Relaxed crystal structures

Ga4Sb3P (I-42m), relaxed in r2SCAN+rVV10:
{"group": "I-42m", "cell": {"a": 5.937, "c": 11.837}, "sites": [["Ga", "8i", 0.2303, 0.2303, 0.3817], ["Sb", "2a", 0, 0, 0], ["Sb", "4d", 0, 0.5, 0.25], ["P", "2b", 0, 0, 0.5]]}

Al4Sb3As (I-42m), relaxed in r2SCAN:
{"group": "I-42m", "cell": {"a": 6.053, "c": 12.091}, "sites": [["Al", "8i", 0.2366, 0.2366, 0.3798], ["Sb", "2a", 0, 0, 0], ["Sb", "4d", 0, 0.5, 0.25], ["As", "2b", 0, 0, 0.5]]}

Al4Sb3P (I-42m), relaxed in r2SCAN+rVV10:
{"group": "I-42m", "cell": {"a": 5.983, "c": 11.935}, "sites": [["Al", "8i", 0.2304, 0.2304, 0.382], ["Sb", "2a", 0, 0, 0], ["Sb", "4d", 0, 0.5, 0.25], ["P", "2b", 0, 0, 0.5]]}
